Relaxed structures from a DFT study of an O vacancy holding one H in amorphous In-Zn oxide (In:Zn = 2:1)

They can include metastable forms and reference structures, such as a clean host or a free molecule. Learned potentials proposed many of the starting structures, and made any amorphous part.

A periodic cell (HIn48O95Zn24, charge +1), relaxed in HSE06:
168
Lattice="13.0111 0 0 0 13.0111 0 0 0 13.0111" pbc="T T T"
In 1.741 9.677 0.048
O 4.921 6.229 0.13
In 12.065 8.106 0.125
O 8.215 6.491 0.216
Zn 1.628 6.402 0.323
O 5.705 8.924 0.321
O 7.925 2.755 0.366
O 4.137 3.575 0.434
In 11.923 4.02 0.535
O 11.03 1.948 0.714
In 2.094 3.139 0.918
O 12.708 5.962 0.915
O 2.658 8.043 1.05
O 6.695 11.389 0.999
In 2.113 12.821 0.991
Zn 5.984 2.976 1.065
O 3.099 11.047 1.213
Zn 5.005 10.442 1.305
O 10.638 11.146 1.315
O 0.082 12.662 1.29
Zn 6.674 0.229 1.394
O 9.953 4.492 1.353
In 6.471 7.117 1.351
O 0.287 9.424 1.521
In 9.266 9.494 1.587
O 10.732 8.034 1.661
O 6.375 4.829 1.838
O 2.211 5.09 1.822
In 9.28 2.491 1.943
In 9.55 6.398 1.975
O 2.439 1.484 2.144
O 0.198 3.241 2.062
In 4.255 5.291 2.074
O 8.347 0.643 2.489
In 12.33 1.353 2.456
O 8.068 7.807 2.611
In 12.373 10.94 2.636
Zn 9.589 12.241 2.582
O 5.912 1.625 2.658
Zn 1.539 8.306 2.665
Zn 0.398 5.25 2.767
O 4.995 7.082 2.875
O 5.048 10.267 3.224
O 8.912 10.539 3.344
Zn 3.077 10.984 3.293
In 4.022 1.859 3.424
O 11.316 12.605 3.437
O 10.68 2.216 3.578
O 8.268 3.416 3.715
Zn 6.594 4.549 3.711
O 1.155 11.562 3.727
O 0.69 6.96 3.822
In 6.973 10.527 3.83
O 4.566 3.939 3.853
O 10.061 6.089 3.985
O 2.513 9.244 4.031
O 3.747 12.801 4.036
O 12.011 9.381 4.216
In 7.391 1.506 4.309
In 4.553 8.514 4.314
In 10.282 4.045 4.517
O 12.334 4.666 4.466
O 13.004 1.382 4.614
Zn 8.141 7.404 4.61
In 11.717 7.197 4.659
In 1.736 0.266 4.87
O 2.582 2.26 4.94
O 6.763 12.297 4.944
In 10.883 0.643 5.137
O 6.769 8.803 5.05
In 0.731 3.31 5.196
O 7.01 5.82 5.156
In 0.703 10.168 5.348
Zn 10.481 9.803 5.493
In 1.828 6.819 5.641
O 8.885 1.079 5.764
O 6.35 2.624 5.827
O 3.901 7.244 5.829
O 9.746 7.986 5.826
In 4.719 12.136 5.813
In 3.928 3.779 5.913
O 2.068 4.809 5.92
O 4.573 10.087 6.094
O 10.02 11.572 6.074
H 0.222 11.867 6.096
O 9.628 3.728 6.472
In 7.595 4.287 6.478
O 12.747 6.827 6.545
O 2.74 12.468 6.465
Zn 5.721 6.584 6.64
O 1.582 8.754 6.574
In 8.122 12.286 6.647
Zn 6.297 9.448 6.837
O 11.997 9.806 6.874
O 11.299 0.746 7.179
O 12.962 3.24 7.159
O 5.099 4.863 7.288
O 3.936 2.335 7.444
O 5.857 12.902 7.428
In 3.488 8.739 7.478
In 11.553 11.665 7.619
In 12.537 5.131 7.695
In 9.431 7.167 7.709
In 9.47 2.043 7.837
O 7.69 6.054 7.79
Zn 0.008 8.454 7.758
O 7.372 10.653 7.842
In 5.887 1.947 7.871
O 5.458 8.097 7.985
O 7.562 3.177 8.376
O 10.72 5.754 8.404
In 2.36 12.154 8.388
O 8.524 0.249 8.486
In 12.626 1.655 8.489
O 2.633 6.939 8.552
Zn 3.902 5.442 8.729
O 3.06 10.304 8.783
O 0.331 12.471 8.769
Zn 3.012 2.212 9.07
O 9.564 8.45 9.348
In 6.452 12.165 9.3
O 10.889 2.29 9.437
Zn 8.131 9.71 9.35
In 7.143 4.973 9.525
O 0.113 8.933 9.59
O 10.936 11.224 9.56
O 3.258 0.396 9.693
O 1.107 2.283 9.746
O 0.037 5.447 9.75
O 5.973 1.127 9.976
O 3.418 3.894 10.015
Zn 5.364 7.867 9.952
O 5.352 5.917 10.065
Zn 9.456 12.409 10.076
In 1.733 7.519 10.32
Zn 11.224 9.068 10.294
In 10.974 5.574 10.436
In 12.994 11.178 10.458
O 7.891 11.3 10.527
O 6.99 8.65 10.635
Zn 3.548 10.394 10.634
In 1.416 4.216 10.675
O 8.779 5.681 10.668
O 3.66 8.464 10.946
O 5.166 11.443 11
O 6.726 3.865 11.31
In 4.395 0.408 11.419
O 9.081 0.839 11.352
Zn 0.958 1.254 11.438
O 12.3 0.212 11.505
In 7.276 1.808 11.491
In 10.847 1.833 11.536
O 10.87 7.388 11.514
In 8.699 7.678 11.476
O 1.839 11.047 11.517
O 2.427 5.776 11.636
In 4.532 4.786 11.691
O 10.694 3.994 11.778
O 11.961 10.141 11.97
O 0.854 7.961 12.131
In 6.879 10.326 12.135
O 0.67 3.188 12.349
O 2.604 0.975 12.395
In 8.518 4.56 12.524
Zn 4.123 7.909 12.746
O 8.68 9.382 12.675
O 5.805 1.086 12.814
Zn 11.713 11.903 12.917

A periodic cell (HIn48O95Zn24, charge +1), relaxed in r2SCAN:
168
Lattice="13.0111 0 0 0 13.0111 0 0 0 13.0111" pbc="T T T"
O 4.938 6.213 0.145
In 12.118 8.14 0.126
O 8.185 6.538 0.225
In 1.926 9.641 0.222
Zn 1.65 6.363 0.326
O 5.64 8.967 0.342
O 7.891 2.737 0.401
O 4.143 3.534 0.503
In 11.906 4.057 0.543
O 10.98 1.99 0.742
In 2.047 12.801 0.825
In 2.049 3.065 0.87
O 12.712 6.045 0.863
Zn 5.99 2.978 1.129
O 2.714 7.934 1.144
O 6.769 11.371 1.083
O 10.669 11.175 1.214
O 0.05 12.6 1.246
O 9.926 4.551 1.335
O 3.169 11.113 1.326
Zn 6.657 0.222 1.436
In 6.452 7.151 1.376
Zn 5.06 10.466 1.417
O 0.321 9.431 1.534
In 9.266 9.556 1.566
O 10.756 8.089 1.693
O 6.389 4.853 1.846
O 2.192 5.054 1.811
In 9.263 2.53 1.99
In 9.518 6.472 1.974
O 2.439 1.391 2.113
O 0.193 3.256 2.132
In 4.231 5.293 2.091
In 12.283 1.337 2.374
O 8.335 0.648 2.544
Zn 9.621 12.292 2.484
O 8.028 7.951 2.598
O 5.911 1.596 2.693
Zn 0.389 5.35 2.681
Zn 1.543 8.314 2.704
In 12.338 10.923 2.651
O 4.987 7.1 2.907
Zn 3.055 11.089 3.307
In 4.003 1.869 3.394
O 5.095 10.349 3.356
O 9.002 10.621 3.363
O 11.294 12.618 3.424
O 10.659 2.283 3.635
O 8.192 3.41 3.742
Zn 6.583 4.603 3.714
O 0.698 6.996 3.789
O 1.071 11.614 3.787
O 4.583 3.935 3.864
In 7.073 10.518 3.862
O 9.802 6.185 4.044
O 2.557 9.321 4.012
O 12.137 4.896 4.249
O 3.727 12.826 4.16
O 12.09 9.395 4.266
In 7.409 1.484 4.368
In 4.578 8.528 4.363
O 12.996 1.433 4.46
In 10.156 4.101 4.612
In 11.671 7.17 4.633
Zn 8.188 7.405 4.635
In 1.696 0.346 4.86
O 2.514 2.286 4.885
In 0.547 3.425 4.905
O 6.852 8.818 5.124
O 6.762 12.283 5.11
In 11.005 0.666 5.169
O 6.9 5.892 5.155
In 0.974 10.2 5.364
O 1.974 4.792 5.648
In 1.825 6.819 5.591
Zn 10.716 9.868 5.621
O 3.897 7.209 5.83
In 4.672 11.972 5.793
O 9.045 1.089 5.854
O 6.29 2.446 5.897
In 3.8 3.756 5.884
O 9.916 8.06 5.928
O 4.54 9.968 6.193
O 10.169 11.589 6.261
O 2.191 11.924 6.305
O 9.312 3.871 6.498
In 7.26 4.334 6.527
O 12.744 6.866 6.502
Zn 5.643 6.624 6.647
O 1.651 8.681 6.595
In 8.261 12.208 6.643
O 12.381 3.451 6.699
O 12.397 10.138 6.844
O 12.114 0.46 6.939
Zn 6.327 9.397 6.91
O 5.04 4.835 7.226
O 3.818 2.271 7.409
Zn 12.995 8.463 7.639
In 3.455 8.661 7.623
In 9.481 7.043 7.714
In 9.081 2.191 7.802
In 12.826 5.23 7.802
O 7.627 6.109 7.826
O 4.837 12.61 7.777
In 5.771 1.754 7.898
O 7.321 10.713 7.87
O 5.446 8.082 8.043
In 11.692 11.723 7.951
O 7.673 0.515 8.167
In 12.428 2.044 8.184
H 1.414 4.504 8.215
In 2.569 12.126 8.3
O 7.313 3.245 8.449
O 10.872 5.714 8.435
O 2.65 6.858 8.564
Zn 3.856 5.321 8.752
Zn 2.846 2.23 9.005
O 2.743 10.178 9.002
O 0.502 12.108 9.11
O 10.625 2.034 9.197
Zn 8.286 9.845 9.348
In 6.298 12.132 9.287
O 9.521 8.383 9.353
O 12.994 8.656 9.518
O 10.439 11.077 9.459
O 0.878 2.296 9.598
In 7.114 5.023 9.582
O 2.871 0.439 9.829
O 5.77 1.13 10.039
Zn 5.396 7.827 10
O 3.388 3.789 10.059
O 0.062 5.653 10.072
O 5.279 5.885 10.07
In 1.665 7.269 10.344
Zn 11.093 9.176 10.31
In 0.617 10.469 10.374
Zn 9.481 12.358 10.429
In 10.987 5.68 10.497
O 7.798 11.395 10.545
O 6.97 8.731 10.623
In 1.353 4.126 10.693
O 8.771 5.705 10.695
Zn 3.671 10.287 10.716
Zn 1.011 0.664 10.818
O 3.676 8.375 10.94
O 5.103 11.488 11.057
O 9.035 0.932 11.314
O 6.683 3.887 11.373
O 12.191 0.284 11.455
In 4.265 0.468 11.454
In 7.172 1.81 11.516
In 10.882 1.874 11.499
In 8.658 7.721 11.469
O 10.826 7.476 11.585
O 10.663 3.975 11.725
In 4.517 4.727 11.731
O 2.464 5.693 11.685
O 12.073 10.148 11.803
O 2.07 11.085 11.763
O 0.956 8.091 12.113
In 6.839 10.356 12.15
O 2.424 1.096 12.308
O 0.566 3.33 12.413
In 8.49 4.569 12.558
O 8.694 9.467 12.63
Zn 4.124 7.86 12.73
Zn 11.8 11.873 12.75
O 5.748 1.038 12.865

A periodic cell (HIn48O95Zn24, charge +1), relaxed in HSE06:
168
Lattice="13.0111 0 0 0 13.0111 0 0 0 13.0111" pbc="T T T"
O 4.94 6.218 0.147
In 12.108 8.145 0.106
O 8.178 6.524 0.222
In 1.89 9.65 0.224
Zn 1.637 6.37 0.334
O 7.898 2.744 0.393
O 5.651 8.963 0.351
O 4.127 3.561 0.483
In 11.918 4.044 0.517
O 10.974 1.989 0.742
In 2.054 3.106 0.89
O 12.7 6.028 0.872
In 2.05 12.836 0.877
O 6.709 11.419 0.987
Zn 5.973 2.978 1.109
O 2.691 7.962 1.144
O 10.673 11.177 1.238
O 9.934 4.553 1.31
O 3.139 11.129 1.317
O 0.058 12.632 1.283
Zn 6.657 0.25 1.413
In 6.455 7.145 1.374
Zn 5.05 10.483 1.394
O 0.299 9.448 1.539
In 9.266 9.551 1.547
O 10.737 8.088 1.639
O 2.199 5.069 1.832
O 6.364 4.844 1.852
In 9.265 2.537 1.974
In 9.537 6.465 1.956
O 2.469 1.44 2.111
O 0.18 3.255 2.1
In 4.235 5.296 2.087
In 12.27 1.359 2.389
O 8.335 0.666 2.536
Zn 9.612 12.293 2.497
O 8.045 7.908 2.586
O 5.905 1.6 2.704
Zn 0.371 5.326 2.693
Zn 1.499 8.317 2.707
In 12.333 10.934 2.67
O 4.988 7.097 2.897
O 5.098 10.333 3.328
O 8.931 10.622 3.299
Zn 3.054 11.089 3.3
In 4.009 1.87 3.419
O 11.287 12.626 3.441
O 10.656 2.286 3.628
O 8.208 3.411 3.72
Zn 6.575 4.579 3.715
O 0.681 6.983 3.808
O 1.063 11.621 3.803
O 4.572 3.926 3.877
In 7.047 10.502 3.9
O 9.85 6.177 4.019
O 2.542 9.327 3.995
O 3.724 12.822 4.169
O 12.157 4.852 4.297
In 4.547 8.531 4.326
O 12.095 9.392 4.269
In 7.428 1.498 4.355
O 13.001 1.447 4.478
In 10.155 4.101 4.592
Zn 8.19 7.378 4.61
In 11.685 7.145 4.678
In 1.696 0.346 4.863
O 2.521 2.271 4.913
In 0.559 3.415 4.993
O 6.86 8.797 5.115
O 6.757 12.257 5.12
In 11.004 0.686 5.163
O 6.921 5.866 5.158
In 0.98 10.201 5.36
In 1.821 6.808 5.593
O 1.993 4.79 5.666
Zn 10.737 9.834 5.65
O 9.045 1.059 5.834
O 3.885 7.22 5.796
In 4.669 11.979 5.801
O 6.335 2.448 5.895
In 3.808 3.76 5.891
O 9.95 8.013 5.947
O 4.541 9.972 6.145
O 10.142 11.538 6.292
O 2.177 11.945 6.314
O 9.322 3.831 6.471
In 7.282 4.335 6.541
O 12.771 6.86 6.532
Zn 5.626 6.617 6.602
O 1.666 8.679 6.57
In 8.254 12.196 6.639
O 12.447 3.45 6.788
O 12.42 10.144 6.838
Zn 6.31 9.396 6.884
O 12.037 0.482 6.961
O 5.042 4.848 7.211
O 3.854 2.308 7.425
In 3.467 8.666 7.593
In 9.497 7.03 7.735
Zn 0.03 8.483 7.654
In 9.078 2.172 7.785
In 12.849 5.243 7.848
O 7.669 6.076 7.84
O 4.857 12.638 7.754
In 5.789 1.75 7.884
O 7.293 10.71 7.858
In 11.687 11.715 7.929
O 5.447 8.068 8.013
O 7.686 0.506 8.153
In 12.408 2.023 8.235
H 1.457 4.565 8.271
In 2.554 12.125 8.306
O 7.325 3.238 8.441
O 10.89 5.719 8.456
O 2.669 6.895 8.587
Zn 3.86 5.329 8.751
O 2.832 10.193 8.936
Zn 2.858 2.247 9.009
O 0.5 12.098 9.084
O 10.595 2.027 9.2
O 9.497 8.388 9.343
Zn 8.181 9.775 9.339
In 6.292 12.135 9.271
O 0.003 8.695 9.533
O 10.526 11.091 9.495
O 0.88 2.313 9.603
In 7.131 5.009 9.586
O 2.878 0.449 9.81
O 5.788 1.119 10.028
Zn 5.37 7.81 9.98
O 3.385 3.806 10.074
O 0.061 5.67 10.096
O 5.3 5.865 10.067
Zn 11.072 9.184 10.301
In 1.684 7.297 10.362
In 0.535 10.522 10.401
Zn 9.456 12.318 10.42
In 10.989 5.676 10.509
O 7.78 11.359 10.515
O 6.955 8.694 10.633
In 1.363 4.154 10.69
O 8.779 5.697 10.707
Zn 3.646 10.284 10.695
Zn 1.032 0.718 10.858
O 3.679 8.375 10.954
O 5.095 11.487 11.025
O 9.018 0.907 11.311
In 4.28 0.453 11.434
O 6.704 3.881 11.365
O 12.204 0.305 11.478
In 7.172 1.815 11.506
In 10.849 1.853 11.504
In 8.652 7.709 11.48
O 10.815 7.48 11.569
O 10.688 3.956 11.711
In 4.508 4.751 11.729
O 2.466 5.715 11.688
O 2.047 11.031 11.729
O 12.052 10.151 11.84
O 0.939 8.079 12.129
In 6.824 10.346 12.134
O 2.453 1.031 12.311
O 0.613 3.347 12.412
In 8.487 4.567 12.556
O 8.668 9.457 12.63
O 5.737 1.085 12.843
Zn 4.12 7.87 12.754
Zn 11.81 11.89 12.784
